Relaxed crystal structures

SrTi2As2O (P4/mmm), relaxed in r2SCAN:
{"group": "P4/mmm", "cell": {"a": 4.014, "c": 7.121}, "sites": [["Sr", "1a", 0, 0, 0], ["Ti", "2e", 0, 0.5, 0.5], ["As", "2h", 0.5, 0.5, 0.2478], ["O", "1b", 0, 0, 0.5]]}

SrTi2As2O (P4/mmm), relaxed in PBEsol:
{"group": "P4/mmm", "cell": {"a": 3.986, "c": 6.92}, "sites": [["Sr", "1a", 0, 0, 0], ["Ti", "2e", 0, 0.5, 0.5], ["As", "2h", 0.5, 0.5, 0.2433], ["O", "1b", 0, 0, 0.5]]}

Ti8ON3 (Cmmm), relaxed in r2SCAN:
{"group": "Cmmm", "cell": {"a": 6.987, "b": 6.981, "c": 6.028}, "sites": [["O", "2a", 0, 0, 0], ["N", "2d", 0, 0, 0.5], ["N", "4l", 0, 0.5, 0.2499], ["Ti", "4g", 0.2985, 0, 0], ["Ti", "4h", 0.2967, 0, 0.5], ["Ti", "8n", 0, 0.2053, 0.252]]}

Ti8ON3 (P2/m), relaxed in r2SCAN:
{"group": "P2/m", "cell": {"a": 4.873, "b": 6.018, "c": 5.006, "beta": 89.97}, "sites": [["O", "1a", 0, 0, 0], ["N", "1b", 0, 0.5, 0], ["N", "2l", 0.5, 0.2498, 0.5], ["Ti", "2m", 0.2829, 0, 0.3143], ["Ti", "2n", 0.2823, 0.5, 0.3115], ["Ti", "4o", 0.7797, 0.2519, 0.1904]]}
